Relaxed structures: I4/mcm Ta2Si(211) on Pm-3m CoAl(110)

2 cells of Ta2Si(211) on 7 of CoAl(110), with [1-1-1] along [1-11]; the film is strained by +3.4% and −3.9% in the plane and +0.4% along its normal. The learned potential PET-MAD placed the film on the substrate, for up to three pairs of terminations. DFT then relaxed up to 6 Å on each side of the interface, with the rest of the substrate held and the rest of the film rigid, and the same atoms of each slab alone.

The interface (42 Al, 42 Co, 20 Si and 40 Ta atoms), relaxed in r2SCAN+rVV10:
144
Lattice="2.8165 3.9832 0 -14.0826 7.9663 0 0 0 35.84" pbc="T T F"
Al -7.041 3.988 6.527
Al -4.224 3.988 6.527
Al -1.408 3.988 6.527
Al 1.409 3.988 6.527
Al -12.674 7.971 6.527
Al -9.857 7.971 6.527
Al -7.041 7.971 6.527
Co -2.816 1.994 6.686
Co 0.001 1.994 6.686
Co -8.449 5.978 6.686
Co -5.632 5.978 6.686
Co -2.816 5.978 6.686
Co -11.265 9.961 6.686
Co -8.449 9.961 6.686
Co 0 -0.001 8.623
Al -1.408 1.991 8.576
Al 1.408 1.991 8.576
Co -5.633 3.982 8.623
Co -2.816 3.982 8.623
Co 0 3.982 8.623
Al -9.858 5.974 8.576
Al -7.041 5.974 8.576
Al -4.225 5.974 8.576
Al -1.408 5.974 8.576
Co -11.266 7.966 8.623
Co -8.449 7.966 8.623
Co -5.633 7.966 8.623
Al -9.858 9.957 8.576
Co -2.816 1.992 10.58
Co 0 1.991 10.58
Al -7.042 3.983 10.57
Al -4.225 3.983 10.57
Al -1.409 3.983 10.57
Al 1.408 3.983 10.57
Co -8.449 5.975 10.58
Co -5.633 5.975 10.58
Co -2.816 5.975 10.58
Al -12.675 7.966 10.57
Al -9.858 7.966 10.57
Al -7.042 7.966 10.57
Co -11.266 9.958 10.58
Co -8.449 9.958 10.58
Co 0.002 0.016 12.538
Al 1.408 2.01 12.537
Co -11.272 7.957 12.526
Al -9.864 9.95 12.538
Al -1.404 2.02 12.577
Co -5.637 3.983 12.603
Co -2.807 4.003 12.59
Co 0.003 4.012 12.563
Al -9.856 5.948 12.56
Al -7.048 5.96 12.59
Al -4.225 5.977 12.604
Al -1.4 5.993 12.594
Co -8.451 7.944 12.558
Co -5.637 7.95 12.598
Co 0.055 2.038 14.529
Al 1.422 4.021 14.509
Al -9.916 7.939 14.481
Al -12.665 7.975 14.477
Co -8.483 9.911 14.501
Co -11.277 9.975 14.497
Co -2.779 2.033 14.609
Al -4.185 3.998 14.585
Al -1.346 4.027 14.6
Co -8.489 5.935 14.589
Co -5.663 5.966 14.619
Co -2.792 5.99 14.627
Al -7.066 7.927 14.601
Al -4.27 7.954 14.636
Co -11.321 7.944 16.428
Co -8.63 7.878 16.435
Co -14.03 8.018 16.377
Al -1.195 2.05 16.54
Co -5.599 4.003 16.515
Al -9.873 9.947 16.496
Co -2.708 3.956 16.602
Co 0.209 4.096 16.616
Al -10.014 5.958 16.555
Al -4.272 5.977 16.642
Al -7.136 5.916 16.723
Al -12.535 9.954 16.665
Al -1.404 6.047 16.776
Co -5.796 7.957 16.796
Si -1.175 3.939 18.346
Si -7.779 8.085 18.357
Ta -10.738 11.562 18.627
Ta -6.535 3.725 18.701
Ta -10.592 8.475 18.767
Ta -3.689 4.429 18.934
Ta -2.177 1.696 19.076
Ta -8.895 5.841 19.1
Ta 0.782 2.47 19.342
Ta -6.016 6.471 19.415
Si -8.705 10.149 19.474
Si -1.836 6.118 19.586
Si -12.336 8.349 20.747
Si -5.339 4.355 20.876
Ta -1.058 3.991 20.986
Ta -8.029 8.052 20.956
Ta -0.802 0.742 21.318
Ta -7.847 4.755 21.384
Ta -10.556 10.049 21.415
Ta -3.569 6.067 21.512
Ta -3.405 2.793 21.818
Ta -10.389 6.815 21.803
Si 0.967 2.468 21.984
Si -6.089 6.478 22.027
Si 0.18 4.668 23.206
Si -6.873 8.669 23.227
Ta -12.385 8.305 23.401
Ta -5.348 4.322 23.458
Ta -2.355 5.068 23.784
Ta -9.396 9.051 23.784
Ta -0.856 2.42 23.861
Ta -7.897 6.403 23.861
Ta 2.128 3.179 24.233
Ta -4.913 7.162 24.233
Si -3.377 2.792 24.446
Si -10.418 6.775 24.446
Si -4.18 4.967 25.637
Si -11.221 8.95 25.637
Ta 0.147 4.624 25.9
Ta -6.894 8.608 25.9
Ta 0.284 1.399 26.214
Ta -6.758 5.382 26.214
Ta -2.392 6.674 26.294
Ta -9.434 10.657 26.294
Ta -2.166 3.4 26.684
Ta -9.207 7.383 26.684
Si 2.131 3.084 26.79
Si -4.91 7.067 26.79
Ta -4.147 4.923 28.239
Ta -11.189 8.906 28.239
Si -1.515 1.308 28.269
Si -8.557 5.291 28.269
Ta -1.24 5.66 28.536
Ta -8.281 9.644 28.536
Ta 0.417 2.913 28.619
Ta -6.624 6.896 28.619
Ta -6.517 3.731 28.881
Ta -13.558 7.714 28.881
Si -2.209 3.416 29.39
Si -9.25 7.399 29.39

The strained slab of I4/mcm Ta2Si(211) alone (20 Si and 40 Ta atoms), relaxed in r2SCAN+rVV10:
60
Lattice="2.8165 3.9832 0 -14.0826 7.9663 0 0 0 25.6" pbc="T T F"
Si -0.959 3.983 7.24
Si -8 7.967 7.24
Ta -3.74 7.635 7.757
Ta -10.781 11.618 7.757
Ta -3.56 4.468 8
Ta -10.601 8.451 8
Ta -1.972 1.771 8.101
Ta -9.013 5.754 8.101
Si -1.695 6.114 8.261
Si -8.736 10.097 8.261
Ta 0.917 2.482 8.372
Ta -6.124 6.465 8.372
Si -5.31 4.366 9.815
Si -12.351 8.349 9.815
Ta -1.044 4.056 9.941
Ta -8.085 8.04 9.941
Ta -0.798 0.774 10.327
Ta -7.839 4.758 10.327
Ta -3.47 6.057 10.363
Ta -10.512 10.04 10.363
Ta -3.375 2.796 10.741
Ta -10.416 6.779 10.741
Si 0.987 2.484 10.985
Si -6.054 6.467 10.984
Si 0.178 4.671 12.184
Si -6.863 8.654 12.184
Ta -5.335 4.3 12.41
Ta -12.377 8.283 12.41
Ta -2.348 5.058 12.75
Ta -9.389 9.041 12.75
Ta -0.849 2.41 12.827
Ta -7.89 6.393 12.827
Ta 2.135 3.169 13.198
Ta -4.906 7.152 13.198
Si -3.37 2.783 13.412
Si -10.412 6.766 13.412
Si -4.173 4.957 14.603
Si -11.214 8.941 14.603
Ta 0.154 4.615 14.865
Ta -6.887 8.598 14.865
Ta 0.29 1.389 15.18
Ta -6.751 5.372 15.18
Ta -2.386 6.664 15.259
Ta -9.427 10.648 15.259
Ta -2.159 3.39 15.649
Ta -9.2 7.373 15.649
Si 2.138 3.074 15.755
Si -4.903 7.057 15.755
Si -1.509 1.298 17.235
Ta -4.141 4.914 17.204
Si -8.55 5.281 17.235
Ta -11.182 8.897 17.204
Ta -1.233 5.651 17.502
Ta -8.274 9.634 17.502
Ta 0.424 2.903 17.585
Ta -6.617 6.886 17.585
Ta -6.51 3.721 17.847
Ta -13.552 7.704 17.847
Si -2.202 3.406 18.356
Si -9.243 7.389 18.356
